Relaxed structures from a DFT study of interstitial H in amorphous In-Zn oxide (In:Zn = 1:3)

They can include metastable forms and reference structures, such as a clean host or a free molecule. Learned potentials proposed many of the starting structures, and made any amorphous part.

A periodic cell (In18O81Zn54), relaxed in r2SCAN:
153
Lattice="12.2725 0 0 0 12.2725 0 0 0 12.2725" pbc="T T T"
Zn 2.035 0.509 0.05
O 0.208 9.093 0.088
O 6.956 1.828 0.248
O 9.87 6.45 0.157
Zn 2.347 9.331 0.252
In 9.029 1.593 0.447
Zn 3.225 3.143 0.398
O 12.243 12.137 0.38
O 4.641 6.789 0.621
O 9.375 10.167 0.637
Zn 5.362 4.978 0.656
Zn 9.071 8.171 0.722
O 10.893 2.499 0.825
In 10.524 4.573 0.802
O 0.349 4.558 1.138
O 7.235 5.269 1.246
O 2.025 1.911 1.437
O 1.924 7.641 1.375
O 3.957 9.639 1.5
Zn 5.251 11.114 1.452
Zn 5.737 2.131 1.758
O 4.508 3.64 1.818
Zn 0.103 8.498 1.937
Zn 0.269 2.631 1.979
O 9.086 0.473 2.192
O 7.078 10.747 2.281
Zn 0.205 11.795 2.344
Zn 7.134 6.767 2.397
In 3.779 7.499 2.447
O 4.952 0.433 2.537
Zn 9.511 10.715 2.505
O 8.584 8.106 2.647
O 9.912 4.706 2.793
Zn 0.92 5.51 2.756
Zn 3.096 1.102 2.887
Zn 7.961 4.203 2.869
O 11.495 10.142 2.883
Zn 7.319 0.341 3.052
O 2.793 5.735 3.119
O 12.028 1.23 3.226
O 7.14 2.514 3.151
O 11.986 7.058 3.232
Zn 3.267 10.229 3.223
O 2.05 11.695 3.214
O 5.715 7.532 3.447
In 9.87 6.761 3.747
In 6.735 9.365 3.745
Zn 10.161 0.874 3.788
In 3.777 4.164 3.87
O 2.759 8.486 4.031
O 7.919 5.788 4.101
O 0.526 3.924 4.179
O 3.865 2.136 4.419
Zn 10.866 3.97 4.353
O 4.848 10.125 4.527
O 9.401 11.362 4.461
Zn 1.032 7.857 4.575
Zn 4.853 12.075 4.769
O 6.704 0.354 4.912
O 5.554 4.526 4.871
Zn 0.143 1.808 5.069
In 6.205 2.491 5.07
Zn 6.239 6.335 5.145
Zn 1.594 11.419 5.122
O 10.361 2.257 5.174
In 11.024 10.244 5.226
O 10.252 8.204 5.279
O 10.322 5.351 5.65
Zn 3.833 8.635 5.581
O 0.764 9.589 5.565
O 12.093 12.084 5.579
O 7.514 9.485 5.686
Zn 1.079 4.75 5.912
Zn 8.405 4.917 5.894
Zn 7.999 11.453 5.909
O 3.247 12.21 5.926
O 2.979 4.315 5.96
O 0.969 6.708 6.145
Zn 11.403 6.999 6.339
O 7.714 3.19 6.402
O 5.041 7.345 6.403
In 3.236 2.263 6.562
O 7.673 6.486 6.746
O 1.155 1.941 6.783
Zn 4.053 5.602 6.902
In 8.882 8.295 6.95
Zn 6.036 9.048 6.913
O 5.274 1.857 6.957
In 9.442 2.074 7.037
Zn 0.186 0.173 7.432
O 3.323 9.193 7.448
Zn 1.302 9.361 7.385
O 10.113 10.068 7.393
O 8.3 0.312 7.519
O 5.803 10.911 7.587
O 0.173 4.582 7.744
In 3.677 11.272 7.73
Zn 10.524 5.069 7.805
Zn 6.435 3.152 8.003
O 10.365 7.037 8.029
Zn 6.319 0.526 8.106
O 5.481 4.787 8.117
O 1.548 11.241 8.128
O 11.006 1.18 8.213
O 9.435 3.666 8.428
O 2.896 6.122 8.509
Zn 0.926 6.297 8.478
O 7.312 8.535 8.469
In 0.682 2.772 8.749
In 6.798 6.383 8.661
O 2.907 3.062 8.763
O 0.631 8.298 8.8
Zn 11.131 9.176 8.817
In 9.655 11.92 9.113
In 3.624 7.997 9.204
Zn 6.49 10.251 9.334
O 4.331 0.062 9.386
O 6.67 1.907 9.542
In 4.035 4.745 9.775
O 11.478 10.996 9.837
Zn 3.207 1.566 9.924
O 5.175 6.735 9.965
Zn 1.117 11.469 10.011
Zn 9.96 2.991 10.115
O 8.334 6.365 10.084
O 8.163 10.762 10.134
Zn 8.378 8.591 10.217
O 4.952 9.39 10.167
O 1.24 1.157 10.273
Zn 10.342 6.657 10.312
O 12.235 6.149 10.384
O 11.888 3.277 10.515
O 10.286 8.634 10.522
O 9.854 1.052 10.838
Zn 0.56 7.96 10.813
Zn 4.208 10.995 10.921
Zn 7.091 3.192 10.997
O 2.537 7.995 10.979
Zn 5.709 1.006 11.167
O 5.498 4.183 11.172
Zn 0.681 4.66 11.417
Zn 11.799 1.464 11.495
O 2.652 4.678 11.511
Zn 5.559 7.901 11.528
O 2.383 11.037 11.49
O 8.894 3.731 11.638
O 3.873 1.526 11.742
Zn 8.086 5.641 11.82
In 11.086 10.49 11.816
O 7.357 8.499 11.943
O 5.869 11.454 11.903
Zn 7.572 10.528 12.127
Zn 2.734 6.496 12.237

A periodic cell (HIn18O81Zn54, charge +1), relaxed in r2SCAN:
154
Lattice="12.2725 0 0 0 12.2725 0 0 0 12.2725" pbc="T T T"
Zn 1.932 0.537 0.139
O 7.018 1.714 0.132
O 9.886 6.443 0.122
O 0.212 9.13 0.073
Zn 7.449 10.37 0.227
Zn 2.317 9.374 0.251
O 12.222 12.14 0.389
In 9.092 1.655 0.525
Zn 3.077 3.265 0.554
Zn 5.376 5.02 0.649
O 4.643 6.825 0.609
Zn 9.125 8.124 0.747
O 9.377 10.122 0.698
In 10.553 4.588 0.814
O 10.953 2.53 0.907
O 0.384 4.589 1.129
O 7.25 5.261 1.249
O 1.879 7.549 1.359
O 2.008 1.932 1.543
O 3.86 9.63 1.537
Zn 5.09 11.129 1.454
Zn 5.816 2.251 1.631
O 4.515 3.693 1.809
Zn 0.045 8.611 1.94
O 8.989 0.44 2.205
Zn 0.295 2.71 2.198
O 6.944 10.675 2.224
O 5.02 0.566 2.303
Zn 1.054 5.912 2.343
Zn 7.147 6.748 2.403
In 3.793 7.508 2.447
Zn 0.246 11.832 2.369
Zn 9.607 10.75 2.527
O 8.585 8.102 2.662
O 9.947 4.737 2.809
Zn 7.142 0.318 2.939
Zn 3.211 1.087 2.934
Zn 8.002 4.219 2.89
O 11.544 10.182 2.899
O 7.146 2.543 3.09
O 2.795 5.753 3.134
O 11.951 1.173 3.244
O 11.98 7.134 3.201
Zn 3.28 10.231 3.319
O 2.103 11.724 3.255
O 5.719 7.514 3.443
In 6.771 9.323 3.746
Zn 10.083 0.903 3.778
In 9.89 6.772 3.778
In 3.747 4.17 3.889
O 2.752 8.466 4.035
O 7.931 5.798 4.115
O 0.522 3.641 4.301
O 3.918 2.148 4.438
Zn 10.887 3.967 4.366
O 9.442 11.329 4.447
Zn 1.017 7.848 4.589
O 4.87 10.059 4.577
O 6.701 0.326 4.859
O 5.534 4.535 4.877
In 6.18 2.482 5.002
Zn 0.113 1.785 5.112
Zn 6.235 6.324 5.144
O 10.307 2.253 5.167
Zn 1.616 11.445 5.154
Zn 4.992 11.877 5.239
O 10.286 8.215 5.314
In 11.056 10.26 5.267
Zn 3.793 8.565 5.611
O 0.786 9.593 5.578
O 12.126 12.09 5.643
O 10.338 5.358 5.653
O 7.539 9.479 5.685
Zn 8.057 11.453 5.848
Zn 1.066 4.714 5.884
Zn 8.416 4.927 5.898
O 2.97 4.293 5.98
O 3.254 12.192 6.03
O 0.966 6.671 6.132
O 7.704 3.195 6.337
Zn 11.412 6.99 6.384
O 5.047 7.327 6.437
In 3.248 2.243 6.574
O 7.68 6.507 6.753
O 5.299 1.841 6.936
O 1.189 1.899 6.888
Zn 4.061 5.561 6.915
Zn 6.038 9.033 6.873
In 9.418 2.084 7.026
In 8.9 8.303 6.969
O 8.305 0.295 7.438
Zn 1.267 9.364 7.408
O 10.106 10.089 7.43
Zn 0.199 0.19 7.497
O 3.28 9.169 7.452
O 5.74 10.902 7.493
O 0.183 4.575 7.759
Zn 10.54 5.042 7.815
In 3.618 11.226 7.849
Zn 6.494 3.146 7.947
Zn 6.339 0.508 8.02
O 5.498 4.754 8.128
O 10.355 7.02 8.064
O 10.976 1.189 8.224
O 1.517 11.215 8.218
O 9.4 3.675 8.423
O 2.9 6.108 8.527
Zn 0.934 6.287 8.472
O 7.339 8.57 8.502
In 6.792 6.362 8.644
In 0.736 2.794 8.794
O 2.961 3.064 8.806
O 0.598 8.286 8.808
Zn 11.122 9.199 8.853
In 9.667 11.948 9.071
In 3.624 7.989 9.189
Zn 6.488 10.23 9.285
O 4.408 0.072 9.395
O 6.909 1.876 9.442
In 4.051 4.728 9.784
Zn 3.287 1.538 9.91
O 11.463 11.014 9.857
O 5.181 6.747 9.952
Zn 9.929 2.97 10.104
O 8.314 6.349 10.088
O 4.936 9.419 10.134
O 7.954 11.177 10.112
Zn 1.097 11.515 10.092
O 1.299 1.198 10.346
Zn 10.35 6.688 10.283
Zn 8.295 8.446 10.27
O 12.239 6.173 10.393
O 11.87 3.284 10.52
O 10.179 8.695 10.522
Zn 0.579 7.968 10.815
Zn 6.883 0.426 10.853
O 9.86 1.058 10.89
Zn 4.24 11.048 10.929
Zn 7.03 3.124 10.973
O 2.55 8.054 10.98
O 5.528 4.212 11.175
Zn 0.668 4.669 11.4
Zn 11.794 1.514 11.545
O 2.645 4.69 11.516
Zn 5.532 7.926 11.501
O 2.421 11.107 11.54
O 8.897 3.705 11.667
O 3.747 1.63 11.805
Zn 8.097 5.574 11.81
In 11.039 10.514 11.821
O 5.866 11.409 11.944
H 4.609 1.261 12.042
O 7.341 8.461 11.984
Zn 2.784 6.526 12.164

A periodic cell (HIn18O81Zn54, charge +1), relaxed in HSE06:
154
Lattice="12.2725 0 0 0 12.2725 0 0 0 12.2725" pbc="T T T"
Zn 1.93 0.544 0.111
O 7.029 1.706 0.14
O 9.893 6.422 0.115
O 0.214 9.131 0.073
Zn 2.322 9.373 0.24
Zn 7.454 10.355 0.239
O 12.225 12.144 0.381
In 9.093 1.654 0.526
Zn 3.092 3.263 0.553
O 4.646 6.836 0.614
Zn 5.381 5.028 0.654
Zn 9.14 8.122 0.728
O 9.391 10.127 0.687
In 10.545 4.588 0.836
O 10.939 2.539 0.896
O 0.365 4.593 1.129
O 7.249 5.276 1.257
O 1.884 7.548 1.357
O 2.011 1.929 1.529
O 3.858 9.632 1.542
Zn 5.103 11.125 1.453
Zn 5.821 2.245 1.646
O 4.524 3.691 1.806
Zn 0.045 8.612 1.942
O 8.987 0.441 2.201
Zn 0.294 2.697 2.18
O 6.949 10.656 2.24
O 5.025 0.558 2.308
Zn 1.059 5.915 2.339
Zn 7.165 6.771 2.406
In 3.785 7.506 2.444
Zn 0.247 11.839 2.373
Zn 9.613 10.742 2.526
O 8.62 8.088 2.642
O 9.938 4.74 2.818
Zn 3.213 1.087 2.93
Zn 7.979 4.238 2.894
O 11.548 10.187 2.892
Zn 7.146 0.31 2.95
O 7.147 2.545 3.103
O 2.812 5.737 3.112
O 11.943 1.179 3.24
O 11.979 7.133 3.199
Zn 3.264 10.217 3.314
O 2.105 11.724 3.263
O 5.717 7.525 3.43
Zn 10.083 0.893 3.783
In 9.892 6.771 3.775
In 6.735 9.329 3.76
In 3.768 4.177 3.889
O 2.747 8.451 4.033
O 7.934 5.815 4.121
O 0.505 3.639 4.329
O 3.912 2.162 4.431
Zn 10.873 3.962 4.377
O 9.454 11.322 4.452
Zn 1.008 7.851 4.598
O 4.854 10.06 4.582
O 6.702 0.327 4.868
O 5.55 4.527 4.859
In 6.187 2.48 5.004
Zn 0.093 1.791 5.117
Zn 6.226 6.327 5.137
O 10.289 2.247 5.177
Zn 1.609 11.451 5.158
O 10.282 8.207 5.304
In 11.052 10.259 5.282
Zn 4.998 11.867 5.259
Zn 3.782 8.568 5.613
O 0.774 9.597 5.582
O 12.125 12.095 5.643
O 10.327 5.351 5.663
O 7.537 9.469 5.672
Zn 8.065 11.447 5.849
Zn 1.079 4.717 5.891
Zn 8.402 4.934 5.903
O 2.987 4.294 5.977
O 3.253 12.195 6.038
O 0.956 6.674 6.138
O 7.699 3.193 6.341
Zn 11.398 6.983 6.381
O 5.038 7.331 6.426
In 3.248 2.245 6.55
O 7.667 6.514 6.762
O 5.287 1.846 6.921
O 1.204 1.906 6.915
Zn 4.056 5.565 6.939
Zn 6.051 9.023 6.876
In 9.407 2.076 7.029
In 8.903 8.288 6.958
O 8.303 0.294 7.441
Zn 1.27 9.369 7.414
O 10.107 10.059 7.402
Zn 0.193 0.204 7.497
O 3.281 9.17 7.468
O 5.727 10.901 7.481
O 0.202 4.577 7.769
Zn 10.555 5.02 7.8
In 3.609 11.224 7.842
Zn 6.476 3.146 7.94
Zn 6.336 0.511 8.008
O 5.502 4.765 8.142
O 10.345 7.002 8.059
O 10.946 1.163 8.217
O 1.514 11.218 8.215
O 9.415 3.658 8.415
O 2.907 6.118 8.544
Zn 0.935 6.299 8.48
O 7.347 8.572 8.494
In 6.795 6.363 8.648
In 0.783 2.82 8.804
O 2.979 3.078 8.825
O 0.575 8.298 8.804
Zn 11.098 9.207 8.859
In 9.655 11.974 9.093
In 3.633 7.993 9.194
Zn 6.486 10.229 9.27
O 4.397 0.058 9.38
O 6.875 1.875 9.443
In 4.059 4.739 9.795
Zn 3.299 1.534 9.906
O 5.186 6.759 9.941
O 11.439 11.021 9.871
Zn 9.939 2.984 10.11
O 8.304 6.345 10.082
O 4.939 9.417 10.128
O 7.946 11.193 10.091
Zn 1.09 11.518 10.085
O 1.308 1.198 10.34
Zn 10.356 6.687 10.276
Zn 8.3 8.426 10.262
O 12.248 6.175 10.396
O 11.89 3.279 10.504
O 10.18 8.685 10.53
Zn 0.581 7.974 10.807
Zn 6.883 0.426 10.859
O 9.848 1.067 10.897
Zn 4.246 11.048 10.919
Zn 7.017 3.109 10.982
O 2.552 8.056 10.97
O 5.543 4.239 11.171
Zn 0.668 4.673 11.407
Zn 11.783 1.512 11.53
O 2.651 4.697 11.52
Zn 5.537 7.928 11.497
O 2.426 11.106 11.53
O 8.891 3.701 11.668
O 3.764 1.632 11.8
Zn 8.109 5.564 11.811
In 11.054 10.515 11.83
O 5.872 11.397 11.946
O 7.349 8.458 11.976
H 4.605 1.246 12.057
Zn 2.798 6.535 12.161

A periodic cell (HIn18O81Zn54, charge +1), relaxed in r2SCAN:
154
Lattice="12.2725 0 0 0 12.2725 0 0 0 12.2725" pbc="T T T"
O 0.229 9.11 0.097
O 6.966 1.862 0.24
O 9.854 6.482 0.171
Zn 2.327 9.355 0.268
O 12.211 12.113 0.337
Zn 3.214 3.16 0.378
In 9.03 1.618 0.479
O 4.677 6.818 0.607
O 9.34 10.172 0.638
Zn 5.375 4.994 0.657
Zn 9.021 8.181 0.736
In 10.519 4.604 0.804
O 10.884 2.534 0.867
O 0.346 4.593 1.127
O 7.251 5.245 1.248
O 1.917 1.957 1.313
O 1.916 7.529 1.339
O 3.914 9.657 1.519
Zn 5.206 11.166 1.493
Zn 5.731 2.183 1.715
O 4.475 3.677 1.816
Zn 12.258 8.604 1.939
Zn 0.249 2.714 2.091
O 9.05 0.472 2.202
Zn 1.081 5.908 2.312
O 7.012 10.764 2.305
Zn 0.164 11.801 2.301
Zn 7.134 6.721 2.416
In 3.811 7.523 2.43
O 4.857 0.565 2.466
Zn 9.492 10.754 2.495
Zn 2.923 0.95 2.608
O 8.553 8.099 2.668
O 9.942 4.714 2.809
Zn 8.001 4.186 2.864
O 11.444 10.175 2.872
Zn 7.272 0.334 3.052
O 7.152 2.497 3.133
O 12.002 1.192 3.195
O 2.792 5.79 3.182
O 11.986 7.122 3.176
O 2.005 11.617 3.2
Zn 3.334 10.251 3.3
O 5.723 7.499 3.456
In 9.888 6.753 3.745
In 6.79 9.317 3.733
Zn 10.15 0.886 3.784
In 3.752 4.176 3.849
H 4.301 1.542 4.033
O 2.764 8.488 4.006
O 7.927 5.751 4.116
O 3.525 2.081 4.296
O 0.54 3.642 4.315
Zn 10.91 3.953 4.355
Zn 1.045 7.831 4.547
O 9.423 11.361 4.461
O 4.888 10.039 4.583
O 5.561 4.429 4.816
O 6.749 0.36 4.941
Zn 0.162 1.788 5.073
In 6.413 2.51 5.113
Zn 6.233 6.261 5.143
Zn 1.64 11.434 5.139
O 10.305 2.248 5.173
In 11.053 10.245 5.204
O 10.279 8.197 5.265
Zn 5.112 11.769 5.4
O 0.782 9.579 5.537
O 10.378 5.358 5.634
Zn 3.801 8.54 5.58
O 12.134 12.089 5.58
O 7.537 9.496 5.682
O 3.008 4.253 5.942
Zn 1.089 4.717 5.875
Zn 8.483 4.959 5.927
Zn 8.117 11.445 5.941
O 3.292 12.19 6.021
O 0.994 6.673 6.108
Zn 11.434 7.003 6.34
O 5.033 7.282 6.395
O 7.77 3.252 6.484
In 3.236 2.237 6.646
O 7.672 6.503 6.737
O 1.184 1.867 6.875
O 5.301 1.871 6.878
Zn 4.018 5.575 6.914
In 8.901 8.298 6.931
Zn 6.035 9.002 6.854
In 9.481 2.08 7.067
Zn 0.172 0.143 7.447
O 3.296 9.145 7.429
Zn 1.268 9.296 7.355
O 10.117 10.07 7.359
O 5.729 10.935 7.44
O 8.278 0.328 7.543
O 0.211 4.564 7.752
Zn 10.576 5.075 7.827
In 3.587 11.201 7.85
Zn 6.439 3.164 8.025
O 10.373 7.038 8.019
Zn 6.288 0.536 8.142
O 5.485 4.794 8.107
O 11.004 1.159 8.238
O 1.491 11.163 8.156
O 7.299 8.557 8.436
O 9.491 3.677 8.451
O 2.891 6.105 8.519
Zn 0.924 6.272 8.496
In 6.796 6.397 8.648
In 0.695 2.752 8.771
O 2.954 3.061 8.771
O 0.616 8.268 8.8
Zn 11.124 9.187 8.802
In 9.631 11.956 9.15
In 3.612 7.99 9.189
Zn 6.481 10.264 9.236
O 4.402 0.07 9.372
O 6.655 1.926 9.545
In 4.057 4.737 9.773
O 11.441 10.993 9.831
Zn 3.245 1.561 9.92
O 5.17 6.754 9.952
Zn 1.067 11.45 10.03
Zn 9.98 3.002 10.14
O 8.322 6.401 10.082
O 4.943 9.431 10.086
O 8.116 10.782 10.107
Zn 8.366 8.612 10.202
O 1.28 1.137 10.259
Zn 10.332 6.674 10.317
O 12.22 6.147 10.403
O 11.916 3.246 10.543
O 10.278 8.651 10.515
Zn 0.563 7.953 10.818
O 9.836 1.072 10.866
Zn 4.223 10.992 10.949
Zn 7.112 3.21 10.992
O 2.542 8.044 10.974
Zn 5.722 1.017 11.192
O 5.528 4.216 11.172
Zn 0.689 4.653 11.412
O 2.661 4.69 11.486
Zn 5.574 7.923 11.489
O 2.39 11.045 11.47
Zn 11.779 1.483 11.558
O 8.908 3.763 11.637
O 3.889 1.55 11.739
Zn 8.082 5.655 11.813
In 11.05 10.465 11.8
O 7.345 8.527 11.926
O 5.846 11.469 11.942
Zn 2.822 6.516 12.147
Zn 7.544 10.548 12.11
Zn 1.993 0.543 12.216

A periodic cell (HIn18O81Zn54, charge +1), relaxed in HSE06:
154
Lattice="12.2725 0 0 0 12.2725 0 0 0 12.2725" pbc="T T T"
O 0.226 9.109 0.1
O 6.978 1.862 0.25
O 9.859 6.471 0.169
Zn 2.332 9.35 0.259
O 12.212 12.114 0.329
Zn 3.224 3.153 0.377
In 9.033 1.626 0.49
O 4.682 6.826 0.611
O 9.347 10.184 0.622
Zn 5.381 4.999 0.658
Zn 9.024 8.188 0.724
In 10.516 4.61 0.823
O 10.875 2.547 0.856
O 0.333 4.598 1.124
O 1.927 1.942 1.309
O 7.25 5.257 1.255
O 1.927 7.528 1.333
O 3.921 9.657 1.523
Zn 5.233 11.158 1.499
Zn 5.739 2.185 1.729
O 4.482 3.676 1.814
Zn 12.241 8.613 1.943
Zn 0.249 2.696 2.066
O 9.046 0.482 2.205
Zn 1.083 5.917 2.304
O 7.022 10.755 2.346
Zn 0.161 11.807 2.303
Zn 7.144 6.738 2.419
In 3.806 7.519 2.427
O 4.869 0.56 2.471
Zn 9.473 10.755 2.491
Zn 2.932 0.944 2.617
O 8.573 8.089 2.655
O 9.935 4.718 2.816
Zn 7.983 4.202 2.867
O 11.433 10.185 2.87
Zn 7.276 0.333 3.075
O 11.997 1.198 3.193
O 7.149 2.504 3.153
O 2.808 5.773 3.158
O 11.983 7.124 3.17
O 2.008 11.614 3.205
Zn 3.324 10.235 3.295
O 5.719 7.51 3.446
In 9.886 6.751 3.74
In 6.767 9.315 3.75
Zn 10.156 0.873 3.797
In 3.771 4.181 3.848
H 4.314 1.559 4.012
O 2.76 8.472 4.001
O 7.929 5.765 4.12
O 3.545 2.093 4.286
O 0.522 3.643 4.346
Zn 10.895 3.947 4.37
O 9.427 11.358 4.471
Zn 1.035 7.834 4.554
O 4.876 10.037 4.593
O 5.568 4.425 4.812
O 6.747 0.369 4.96
Zn 0.145 1.795 5.082
In 6.416 2.511 5.123
Zn 6.226 6.266 5.138
Zn 1.628 11.439 5.139
O 10.29 2.24 5.189
O 10.273 8.185 5.25
In 11.046 10.24 5.209
Zn 5.109 11.767 5.403
O 0.769 9.581 5.539
O 10.365 5.349 5.645
Zn 3.79 8.542 5.581
O 12.129 12.092 5.58
O 7.538 9.483 5.675
O 3.021 4.249 5.938
Zn 1.099 4.722 5.884
Zn 8.468 4.964 5.931
Zn 8.12 11.438 5.949
O 3.289 12.197 6.027
O 0.981 6.678 6.111
Zn 11.419 6.998 6.338
O 5.023 7.285 6.385
O 7.767 3.247 6.49
In 3.235 2.244 6.641
O 7.658 6.506 6.744
O 1.194 1.871 6.899
O 5.289 1.881 6.872
Zn 4.02 5.572 6.932
In 8.903 8.279 6.918
Zn 6.044 8.991 6.851
In 9.472 2.071 7.075
O 10.123 10.032 7.325
Zn 0.163 0.152 7.448
O 3.297 9.146 7.445
Zn 1.272 9.301 7.359
O 5.721 10.929 7.438
O 8.277 0.326 7.553
O 0.23 4.566 7.765
Zn 10.592 5.054 7.809
In 3.578 11.199 7.838
Zn 6.426 3.164 8.023
O 10.361 7.019 8.013
Zn 6.28 0.54 8.133
O 5.491 4.802 8.124
O 10.974 1.133 8.239
O 1.489 11.166 8.152
O 9.507 3.661 8.444
O 7.306 8.551 8.427
O 2.9 6.112 8.532
Zn 0.928 6.284 8.504
In 6.8 6.398 8.652
In 0.735 2.772 8.78
O 2.971 3.068 8.774
O 0.593 8.279 8.795
Zn 11.104 9.197 8.805
In 3.621 7.99 9.194
Zn 6.475 10.247 9.22
In 9.617 11.985 9.178
O 4.391 0.052 9.354
O 6.638 1.923 9.548
In 4.066 4.746 9.78
O 11.418 11.003 9.844
Zn 3.256 1.551 9.909
O 5.175 6.761 9.943
Zn 1.06 11.453 10.022
Zn 9.993 3.018 10.147
O 8.315 6.396 10.076
O 4.942 9.426 10.089
O 8.111 10.789 10.084
O 1.288 1.137 10.248
Zn 8.369 8.596 10.188
Zn 10.335 6.679 10.313
O 12.225 6.148 10.406
O 11.934 3.24 10.529
O 10.276 8.65 10.518
Zn 0.564 7.957 10.812
O 9.821 1.083 10.88
Zn 4.227 10.996 10.938
Zn 7.108 3.199 10.998
O 2.542 8.041 10.962
Zn 5.732 1.011 11.208
O 5.538 4.235 11.167
Zn 0.691 4.655 11.414
Zn 11.768 1.477 11.544
O 2.669 4.691 11.484
Zn 5.575 7.929 11.486
O 2.392 11.039 11.461
O 8.907 3.766 11.637
O 3.895 1.548 11.727
Zn 8.097 5.649 11.814
In 11.061 10.465 11.806
O 7.354 8.527 11.911
O 5.851 11.462 11.945
Zn 2.839 6.522 12.141
Zn 7.559 10.544 12.062
Zn 1.996 0.544 12.192

A periodic cell (HIn18O81Zn54, charge +1), relaxed in r2SCAN:
154
Lattice="12.2725 0 0 0 12.2725 0 0 0 12.2725" pbc="T T T"
Zn 2.075 0.519 0.077
O 0.249 9.133 0.082
O 7.002 1.866 0.248
O 9.892 6.452 0.165
Zn 2.333 9.348 0.255
Zn 3.223 3.129 0.426
O 0.005 12.141 0.361
In 9.072 1.635 0.459
O 9.404 10.163 0.633
Zn 5.373 5.005 0.666
O 4.677 6.833 0.652
Zn 9.093 8.172 0.703
O 10.956 2.522 0.835
In 10.564 4.584 0.81
O 0.395 4.568 1.161
O 7.261 5.26 1.228
Zn 5.186 11.062 1.335
O 1.914 7.532 1.401
O 2.066 1.89 1.498
O 3.847 9.644 1.544
Zn 5.745 2.221 1.707
O 4.485 3.7 1.84
Zn 12.236 8.62 1.897
Zn 0.327 2.67 2.095
O 7.073 10.737 2.12
O 9.029 0.508 2.2
O 5.052 0.459 2.34
Zn 0.245 11.859 2.341
Zn 1.107 5.896 2.353
Zn 7.133 6.742 2.379
In 3.82 7.542 2.499
Zn 9.567 10.818 2.459
O 8.599 8.086 2.642
Zn 8.011 4.192 2.848
O 9.946 4.71 2.803
Zn 3.231 1.032 2.918
O 11.503 10.21 2.872
Zn 7.199 0.353 2.964
O 7.102 2.567 3.143
O 11.959 7.133 3.134
O 11.963 1.216 3.225
O 2.811 5.806 3.255
Zn 3.205 10.211 3.335
O 2.061 11.723 3.267
O 5.772 7.607 3.443
H 5.217 11.343 3.544
In 6.955 9.36 3.623
Zn 10.1 0.919 3.787
In 9.885 6.74 3.769
In 3.701 4.128 3.887
O 7.905 5.764 4.087
O 5.031 10.569 4.128
O 2.826 8.498 4.151
O 0.535 3.677 4.342
O 3.922 2.114 4.427
Zn 10.901 3.958 4.36
Zn 0.929 8.009 4.394
O 9.382 11.334 4.438
O 6.769 0.373 4.896
In 6.163 2.493 5.035
O 5.438 4.563 5.013
Zn 0.112 1.814 5.103
Zn 6.226 6.364 5.089
O 10.284 2.261 5.181
In 11.005 10.28 5.243
Zn 1.59 11.466 5.167
O 10.318 8.194 5.278
O 10.359 5.388 5.621
O 7.449 9.458 5.643
O 0.735 9.613 5.559
Zn 5.121 11.96 5.619
O 12.087 12.11 5.615
Zn 1.098 4.781 5.878
Zn 8.414 4.911 5.878
Zn 3.1 7.777 5.94
Zn 8.038 11.441 5.905
O 2.937 4.204 5.995
O 1.153 6.804 5.988
O 3.227 12.161 6.08
O 7.677 3.195 6.374
Zn 11.536 7.032 6.376
O 4.922 7.235 6.386
In 3.209 2.158 6.568
O 7.638 6.482 6.705
Zn 4.271 5.296 6.821
Zn 5.901 8.903 6.772
O 5.275 1.759 6.934
O 1.136 1.876 6.905
In 8.872 8.274 6.898
In 9.361 2.032 7.025
Zn 1.153 9.348 7.413
O 10.071 10.054 7.366
O 5.625 10.818 7.369
Zn 0.112 0.184 7.492
O 3.16 9.044 7.501
O 8.166 0.266 7.553
O 0.194 4.649 7.719
Zn 10.518 5.059 7.759
In 3.519 11.097 7.864
Zn 6.489 3.072 7.996
O 10.377 7.029 7.981
Zn 6.22 0.485 8.237
O 10.861 1.11 8.207
O 5.56 4.714 8.182
O 1.432 11.18 8.184
O 9.431 3.66 8.396
O 7.278 8.52 8.398
O 2.908 6.048 8.521
Zn 0.954 6.235 8.627
In 6.819 6.368 8.652
In 0.78 2.847 8.762
O 2.976 3.04 8.777
O 0.553 8.23 8.808
Zn 11.066 9.171 8.822
In 9.581 11.919 9.14
In 3.616 7.913 9.23
Zn 6.472 10.198 9.184
O 4.388 0.032 9.317
O 6.672 1.905 9.582
In 4.066 4.703 9.791
O 11.434 10.986 9.826
Zn 3.243 1.526 9.923
O 5.203 6.709 9.982
Zn 9.985 2.962 10.072
O 8.35 6.385 10.072
O 4.935 9.387 10.067
O 8.098 10.723 10.092
Zn 1.059 11.497 10.069
Zn 8.364 8.595 10.193
O 1.269 1.173 10.274
Zn 10.349 6.647 10.308
O 11.915 3.285 10.481
O 12.238 6.134 10.451
O 10.276 8.62 10.54
Zn 0.542 7.964 10.823
O 9.872 1.044 10.866
Zn 4.221 10.975 10.883
Zn 7.124 3.216 11
O 2.525 8.003 11.001
Zn 5.739 1.022 11.241
O 5.514 4.176 11.209
Zn 0.709 4.627 11.442
Zn 11.833 1.494 11.512
O 2.674 4.671 11.527
Zn 5.6 7.89 11.506
O 2.41 11.056 11.471
O 8.946 3.741 11.613
O 3.887 1.529 11.738
Zn 8.12 5.635 11.808
In 11.092 10.524 11.808
O 5.866 11.434 11.833
O 7.372 8.495 11.94
Zn 2.821 6.502 12.207
Zn 7.566 10.518 12.15
